Relaxed surfaces of ZrCo2Si2 (Pbcm)

Miller indices refer to the conventional cell with roughly a = 7.5 Å, b = 7.1 Å, c = 5.0 Å. A slab's termination, or an adsorbate's site, needn't be the most stable one. Unless it was free, the lattice is the bulk crystal's, which may come from another functional.

A (011) slab (24 Co, 24 Si and 12 Zr atoms, net moment 6.5 μB), relaxed in r2SCAN with the first 20 atoms held:
60
Lattice="7.3836 0 0 0 8.6016 0 0 0 26.0241" pbc="T T F"
Zr 1.831 4.078 11.6
Si 4.368 8.09 11.812
Co 6.674 8.01 11.871
Si 0.559 1.4 11.987
Co 3.028 1.4 11.987
Co 4.356 5.701 11.987
Si 6.825 5.701 11.987
Co 6.674 3.391 12.103
Si 4.368 3.311 12.162
Zr 1.831 7.323 12.374
Zr 5.553 1.279 13.65
Co 0.71 5.21 13.921
Si 3.016 5.29 13.862
Si 0.559 2.901 14.037
Co 3.028 2.901 14.037
Co 4.356 7.202 14.037
Si 6.825 7.202 14.037
Si 3.016 0.512 14.212
Co 0.71 0.592 14.153
Zr 5.553 4.523 14.424
Zr 1.771 0.842 7.561
Si 7.108 2.728 7.713
Si 4.33 5.19 7.671
Si 0.396 6.938 7.699
Co 4.715 2.782 7.918
Si 4.347 0.383 8.046
Co 6.494 4.95 8.053
Co 2.822 6.965 8.084
Co 6.646 0.558 8.171
Zr 1.803 4.417 8.178
Zr 5.533 6.945 9.468
Si 3.149 2.342 9.605
Co 0.939 2.053 9.801
Si 0.563 8.398 9.928
Co 2.953 0.007 9.963
Si 6.983 4.066 9.951
Co 4.511 4.194 9.977
Co 0.749 6.1 9.974
Si 3.046 6.095 10.157
Zr 5.607 1.516 10.351
Zr 1.777 7.085 15.673
Si 4.338 2.506 15.867
Co 6.634 2.501 16.05
Co 2.873 4.407 16.048
Si 6.82 0.204 16.096
Si 0.401 4.536 16.073
Co 4.43 8.595 16.061
Co 6.445 6.549 16.223
Si 4.234 6.26 16.419
Zr 1.85 1.657 16.556
Zr 5.58 4.185 17.846
Co 4.562 1.637 17.94
Co 0.738 8.043 17.853
Co 0.889 3.652 17.971
Si 3.037 8.219 17.978
Co 2.668 5.82 18.106
Si 6.987 1.663 18.325
Si 0.275 5.874 18.311
Si 3.054 3.411 18.353
Zr 5.613 7.76 18.463

A (100) slab (16 Co, 16 Si and 8 Zr atoms, net moment 1.7 μB), relaxed in r2SCAN with the first 12 atoms held:
40
Lattice="5.082 0 0 0 6.9398 0 0 0 28.4397" pbc="T T F"
Zr 3.812 0.655 12.359
Zr 1.271 2.815 12.359
Si 1.271 0.296 13.544
Si 3.812 3.174 13.544
Co 0 5.205 13.556
Co 2.541 5.205 13.556
Co 0 1.735 14.884
Co 2.541 1.735 14.884
Si 1.271 3.766 14.896
Si 3.812 6.644 14.896
Zr 3.812 4.125 16.081
Zr 1.271 6.285 16.081
Si 1.271 3.579 7.381
Si 3.812 6.831 7.381
Co 0 1.735 7.916
Co 2.541 1.735 7.916
Zr 3.812 4.101 8.438
Zr 1.271 6.309 8.438
Co 1.271 3.594 9.72
Co 3.812 6.815 9.72
Si 0 1.735 10.135
Si 2.541 1.735 10.135
Si 0 5.205 10.849
Si 2.541 5.205 10.849
Co 1.271 0.117 11.265
Co 3.812 3.353 11.265
Co 1.271 3.587 17.174
Co 3.812 6.823 17.174
Si 0 1.735 17.591
Si 2.541 1.735 17.591
Si 0 5.205 18.305
Si 2.541 5.205 18.305
Co 1.271 0.125 18.719
Co 3.812 3.345 18.719
Zr 3.812 0.631 20.001
Zr 1.271 2.839 20.001
Co 0 5.205 20.524
Co 2.541 5.205 20.524
Si 1.271 0.109 21.058
Si 3.812 3.361 21.058

A (001) slab (24 Co, 24 Si and 12 Zr atoms, net moment 10.5 μB), relaxed in r2SCAN with the first 24 atoms held:
60
Lattice="6.9398 0 0 0 7.3836 0 0 0 30.246" pbc="T T F"
Si 5.205 0.559 12.582
Co 5.205 3.028 12.582
Co 1.735 4.356 12.582
Si 1.735 6.825 12.582
Co 3.273 0.71 13.853
Zr 0.655 1.831 13.853
Si 3.174 3.016 13.853
Si 6.644 4.368 13.853
Zr 4.125 5.553 13.853
Co 6.743 6.674 13.853
Si 5.205 0.559 15.123
Co 5.205 3.028 15.123
Co 1.735 4.356 15.123
Si 1.735 6.825 15.123
Co 0.197 0.71 16.394
Zr 2.815 1.831 16.394
Si 0.296 3.016 16.394
Si 3.766 4.368 16.394
Zr 6.285 5.553 16.394
Co 3.667 6.674 16.394
Si 5.205 0.559 17.664
Co 5.205 3.028 17.664
Co 1.735 4.356 17.664
Si 1.735 6.825 17.664
Si 5.407 0.342 7.59
Co 5.125 2.596 7.932
Zr 0.677 1.655 8.779
Si 3.069 3.106 8.811
Si 6.57 4.209 8.822
Zr 4.166 5.587 8.751
Co 3.427 0.891 8.928
Co 6.804 6.446 9.007
Co 1.639 4.405 9.914
Si 1.867 6.813 9.917
Si 5.287 0.439 10.056
Co 5.169 2.834 10.187
Co 0.234 0.709 11.275
Zr 2.792 1.813 11.341
Si 0.334 3.02 11.284
Si 3.685 4.39 11.262
Co 3.71 6.697 11.333
Zr 6.245 5.501 11.357
Co 3.229 0.687 18.913
Zr 0.695 1.883 18.889
Zr 4.148 5.571 18.905
Si 3.254 2.993 18.984
Si 6.606 4.364 18.962
Co 6.705 6.675 18.971
Co 1.771 4.549 20.059
Si 1.653 6.945 20.19
Si 5.073 0.571 20.329
Co 5.301 2.979 20.332
Co 0.136 0.938 21.239
Co 3.513 6.492 21.318
Si 0.37 3.174 21.424
Si 3.87 4.278 21.435
Zr 2.774 1.796 21.495
Zr 6.263 5.729 21.467
Co 1.814 4.788 22.314
Si 1.533 7.041 22.656

A (111) slab (24 Co, 24 Si and 12 Zr atoms, net moment 13.2 μB), relaxed in r2SCAN with the first 24 atoms held:
60
Lattice="8.6016 0 0 3.0025 8.4457 0 0 0 25.0918" pbc="T T F"
Zr 1.724 0.08 10.423
Zr 7.526 4.277 10.408
Zr 4.281 3.901 11.085
Zr 10.083 8.15 11.099
Co 10.204 5.135 11.327
Si 4.402 1.004 11.378
Si 3.514 6.392 11.825
Si 8.703 1.981 11.921
Co 6.394 2.17 11.892
Co 5.904 6.296 11.972
Co 2.411 2.057 12.096
Si 8.293 6.222 12.131
Si 6.314 4.215 12.961
Co 3.594 8.38 12.996
Co 8.703 4.14 13.12
Si 2.901 0.009 13.171
Co 8.213 8.266 13.199
Si 2.491 4.045 13.267
Si 7.202 0.986 13.713
Co 4.402 5.301 13.764
Zr 4.523 2.286 13.993
Zr 10.325 6.535 14.007
Zr 1.279 1.911 14.669
Zr 7.081 6.159 14.684
Zr 7.236 5.889 7.617
Zr 1.277 1.609 7.657
Si 7.393 3.218 7.773
Si 3.597 0.004 8.005
Co 4.72 7.223 7.954
Si 3.042 3.814 8.219
Co 5.241 4.166 8.547
Co 9.399 4.206 8.549
Si 11.192 7.99 8.496
Co 5.895 0.08 8.618
Si 9.375 6.329 9.227
Co 3.675 1.787 9.315
Co 8.129 1.72 9.499
Co 3.157 5.946 9.483
Si 5.892 2.19 9.588
Si 5.531 6.026 9.743
Si 1.65 2.879 10.123
Co 7.397 7.395 10.208
Co 7.21 3.041 14.884
Si 4.355 7.557 14.969
Si 9.076 4.411 15.349
Si 8.715 8.247 15.504
Co 3.475 0.271 15.593
Co 2.848 4.49 15.609
Co 7.929 0.203 15.777
Si 5.232 4.107 15.865
Co 5.709 1.911 16.474
Co 5.207 6.231 16.543
Co 9.366 6.27 16.545
Si 3.414 2.446 16.596
Si 2.963 6.622 16.873
Si 8.007 1.986 17.087
Co 1.285 3.213 17.137
Si 7.214 7.219 17.318
Zr 1.725 0.382 17.435
Zr 7.371 4.548 17.475
